Relaxed structures: C2/m Nb2Se(001) on Pnnm RuSb2(101)

4 cells of Nb2Se(001) on 2 of RuSb2(101), with [010] along [010]; the film is strained by −2.3% and −3.3% in the plane and +2.8% along its normal. The learned potential PET-MAD placed the film on the substrate, for up to three pairs of terminations. DFT then relaxed up to 6 Å on each side of the interface, with the rest of the substrate held and the rest of the film rigid, and the same atoms of each slab alone.

The interface (64 Nb, 32 Ru, 64 Sb and 32 Se atoms), relaxed in r2SCAN+rVV10:
192
Lattice="6.6964 0 0 0 13.5304 0 0 0 53.76" pbc="T T F"
Sb 2.377 2.922 7.052
Sb 0.979 6.298 7.06
Sb 2.377 9.687 7.052
Sb 0.979 13.063 7.06
Ru 3.272 0.563 7.614
Ru 0.081 3.942 7.61
Ru 3.272 7.328 7.614
Ru 0.081 10.707 7.61
Sb 5.732 1.546 7.829
Sb 4.323 4.936 7.823
Sb 5.732 8.311 7.829
Sb 4.323 11.701 7.823
Sb 0.96 4.754 9.85
Sb 0.96 11.519 9.85
Sb 2.394 1.38 9.851
Sb 2.394 8.145 9.851
Ru 6.684 2.309 10.345
Ru 3.362 5.695 10.344
Ru 6.684 9.074 10.345
Ru 3.362 12.46 10.344
Sb 4.302 3.307 10.804
Sb 5.75 6.682 10.804
Sb 4.302 10.072 10.804
Sb 5.75 13.447 10.804
Sb 0.948 3.236 12.62
Sb 2.4 6.618 12.62
Sb 0.948 10.001 12.62
Sb 2.4 13.383 12.62
Ru 0 0.809 13.133
Ru 3.348 4.191 13.133
Ru 0 7.574 13.133
Ru 3.348 10.957 13.133
Sb 4.296 1.765 13.647
Sb 5.748 5.147 13.647
Sb 4.296 8.53 13.647
Sb 5.748 11.912 13.647
Sb 0.948 1.721 15.44
Sb 2.4 5.103 15.44
Sb 0.948 8.486 15.44
Sb 2.4 11.869 15.44
Ru 3.348 2.677 15.953
Ru 0 6.059 15.953
Ru 3.348 9.442 15.953
Ru 0 12.824 15.953
Sb 4.296 0.25 16.467
Sb 5.748 3.632 16.467
Sb 4.296 7.015 16.467
Sb 5.748 10.398 16.467
Sb 0.948 0.206 18.26
Sb 2.4 3.589 18.26
Sb 0.948 6.971 18.26
Sb 2.4 10.354 18.26
Ru 3.348 1.162 18.774
Ru 0 4.544 18.774
Ru 3.348 7.927 18.774
Ru 0 11.31 18.774
Sb 5.748 2.118 19.287
Sb 4.296 5.5 19.287
Sb 5.748 8.883 19.287
Sb 4.296 12.265 19.287
Sb 2.4 2.074 21.081
Sb 0.948 5.456 21.081
Sb 2.4 8.839 21.081
Sb 0.948 12.222 21.081
Ru 0 3.03 21.594
Ru 3.348 6.412 21.594
Ru 0 9.795 21.594
Ru 3.348 13.177 21.594
Sb 5.748 0.603 22.107
Sb 4.296 3.985 22.107
Sb 5.748 7.368 22.107
Sb 4.296 10.751 22.107
Sb 2.4 0.548 23.924
Sb 0.962 3.926 23.892
Sb 2.414 7.324 23.921
Sb 0.973 10.697 23.894
Ru 0.01 1.536 24.418
Ru 3.33 4.912 24.412
Ru 0.025 8.315 24.409
Ru 3.347 11.682 24.403
Sb 5.743 5.861 24.816
Sb 4.284 2.492 24.93
Sb 4.325 9.271 24.895
Sb 5.756 12.608 24.862
Sb 0.919 2.327 26.79
Sb 0.964 9.075 26.821
Sb 2.357 12.44 26.834
Sb 2.273 5.653 26.863
Ru 6.592 6.705 27.052
Ru 6.658 13.463 27.085
Ru 3.379 10.103 27.27
Ru 3.291 3.313 27.37
Sb 4.229 7.627 27.539
Sb 4.35 0.908 27.564
Sb 5.69 4.333 27.633
Sb 5.81 11.066 27.748
Nb 3.706 9.816 29.73
Nb 2.189 3.086 29.754
Nb 5.058 3.018 29.995
Nb 0.153 9.782 30.11
Se 0.265 1.178 30.179
Se 1.942 7.904 30.246
Se 3.52 0.963 30.302
Se 5.286 7.795 30.304
Se 0.288 4.858 30.634
Se 1.937 11.645 30.62
Se 3.584 5.043 30.674
Se 5.226 11.759 30.757
Nb 1.873 0.443 32.336
Nb 5.279 0.455 32.309
Nb 3.591 7.205 32.334
Nb 0.262 7.178 32.362
Nb 0.268 2.713 32.489
Nb 3.593 2.742 32.508
Nb 1.923 9.485 32.504
Nb 5.254 9.495 32.488
Nb 1.923 4.883 32.68
Nb 5.301 4.875 32.654
Nb 0.254 11.656 32.685
Nb 3.549 11.662 32.714
Nb 0.255 0.522 34.703
Nb 3.603 0.522 34.698
Nb 1.926 7.276 34.705
Nb 5.276 7.28 34.699
Nb 1.926 2.684 34.874
Nb 5.274 2.684 34.874
Nb 0.252 9.449 34.874
Nb 3.6 9.449 34.874
Nb 0.253 4.974 35.068
Nb 3.601 4.974 35.068
Nb 1.927 11.739 35.068
Nb 5.275 11.739 35.068
Se 1.926 0.449 36.721
Se 5.274 0.449 36.721
Se 0.252 7.214 36.721
Se 3.6 7.214 36.721
Se 1.926 4.385 37.144
Se 5.274 4.385 37.144
Se 0.252 11.15 37.144
Se 3.6 11.15 37.144
Nb 0.252 2.406 37.339
Nb 3.6 2.406 37.339
Nb 1.926 9.171 37.339
Nb 5.274 9.171 37.339
Nb 1.926 3.412 39.604
Nb 5.274 3.412 39.604
Nb 0.252 10.178 39.604
Nb 3.6 10.178 39.604
Se 0.252 1.432 39.799
Se 3.6 1.432 39.799
Se 1.926 8.197 39.799
Se 5.274 8.197 39.799
Se 0.251 5.37 40.222
Se 3.6 5.37 40.222
Se 1.925 12.136 40.222
Se 5.274 12.136 40.222
Nb 1.925 0.847 41.877
Nb 5.273 0.847 41.877
Nb 0.25 7.612 41.877
Nb 3.599 7.612 41.877
Nb 0.25 3.136 42.07
Nb 3.599 3.136 42.07
Nb 1.925 9.902 42.07
Nb 5.273 9.902 42.07
Nb 1.924 5.307 42.247
Nb 5.273 5.307 42.247
Nb 0.25 12.073 42.247
Nb 3.598 12.073 42.247
Nb 0.251 0.857 44.275
Nb 3.599 0.857 44.275
Nb 1.925 7.622 44.275
Nb 5.273 7.622 44.275
Nb 1.925 3.084 44.439
Nb 5.274 3.084 44.439
Nb 0.251 9.849 44.439
Nb 3.6 9.849 44.439
Nb 0.253 5.415 44.633
Nb 3.601 5.415 44.633
Nb 1.927 12.181 44.633
Nb 5.275 12.181 44.633
Se 1.925 0.788 46.38
Se 5.273 0.788 46.38
Se 0.251 7.554 46.38
Se 3.599 7.554 46.38
Nb 0.251 2.771 46.559
Nb 3.599 2.771 46.559
Nb 1.925 9.537 46.559
Nb 5.273 9.537 46.559
Se 1.925 4.732 46.743
Se 5.273 4.732 46.743
Se 0.251 11.498 46.743
Se 3.599 11.498 46.743

The strained slab of C2/m Nb2Se(001) alone (64 Nb and 32 Se atoms), relaxed in r2SCAN+rVV10:
96
Lattice="6.6964 0 0 0 13.5304 0 0 0 30.24" pbc="T T F"
Se 0.238 1.084 6.81
Se 3.586 1.086 6.809
Se 1.912 7.85 6.81
Se 5.26 7.851 6.809
Nb 1.91 3.027 7.047
Nb 5.262 3.027 7.047
Nb 0.239 9.792 7.047
Nb 3.585 9.792 7.047
Se 0.238 5.026 7.245
Se 3.586 5.024 7.246
Se 1.912 11.791 7.245
Se 5.26 11.79 7.245
Nb 1.912 0.413 8.966
Nb 5.26 0.413 8.966
Nb 0.238 7.178 8.966
Nb 3.586 7.178 8.966
Nb 0.238 2.751 9.158
Nb 3.586 2.752 9.157
Nb 1.912 9.517 9.157
Nb 5.26 9.517 9.157
Nb 1.911 4.955 9.313
Nb 5.26 4.955 9.313
Nb 0.238 11.72 9.313
Nb 3.586 11.72 9.313
Nb 0.238 0.554 11.353
Nb 3.586 0.554 11.353
Nb 1.912 7.32 11.353
Nb 5.26 7.32 11.353
Nb 1.912 2.734 11.52
Nb 5.26 2.734 11.52
Nb 0.238 9.499 11.52
Nb 3.586 9.499 11.52
Nb 0.238 5.024 11.714
Nb 3.586 5.024 11.714
Nb 1.912 11.789 11.714
Nb 5.261 11.789 11.714
Se 1.912 0.499 13.367
Se 5.26 0.499 13.367
Se 0.238 7.264 13.367
Se 3.586 7.264 13.367
Se 1.912 4.435 13.79
Se 5.26 4.435 13.79
Se 0.238 11.2 13.79
Se 3.586 11.2 13.79
Nb 0.237 2.456 13.985
Nb 3.585 2.456 13.985
Nb 1.911 9.221 13.985
Nb 5.259 9.221 13.985
Nb 1.911 3.462 16.25
Nb 5.259 3.462 16.25
Nb 0.237 10.227 16.25
Nb 3.585 10.227 16.25
Se 0.237 1.482 16.445
Se 3.586 1.482 16.445
Se 1.911 8.247 16.445
Se 5.26 8.247 16.445
Se 0.237 5.42 16.868
Se 3.585 5.42 16.868
Se 1.911 12.185 16.868
Se 5.259 12.185 16.868
Nb 1.91 0.897 18.523
Nb 5.258 0.897 18.523
Nb 0.236 7.662 18.523
Nb 3.584 7.662 18.523
Nb 0.236 3.186 18.715
Nb 3.584 3.186 18.715
Nb 1.91 9.951 18.715
Nb 5.258 9.951 18.715
Nb 1.91 5.357 18.893
Nb 5.258 5.357 18.893
Nb 0.236 12.123 18.893
Nb 3.584 12.123 18.893
Nb 0.236 0.907 20.921
Nb 3.584 0.907 20.921
Nb 1.91 7.672 20.921
Nb 5.258 7.672 20.921
Nb 1.911 3.134 21.085
Nb 5.259 3.134 21.085
Nb 0.237 9.899 21.085
Nb 3.585 9.899 21.085
Nb 0.238 5.465 21.279
Nb 3.587 5.465 21.279
Nb 1.912 12.23 21.279
Nb 5.261 12.23 21.279
Se 1.911 0.838 23.025
Se 5.259 0.838 23.025
Se 0.237 7.604 23.025
Se 3.585 7.604 23.025
Nb 0.236 2.821 23.205
Nb 3.584 2.821 23.205
Nb 1.91 9.586 23.205
Nb 5.258 9.586 23.205
Se 1.911 4.782 23.389
Se 5.259 4.782 23.389
Se 0.236 11.547 23.389
Se 3.585 11.547 23.389
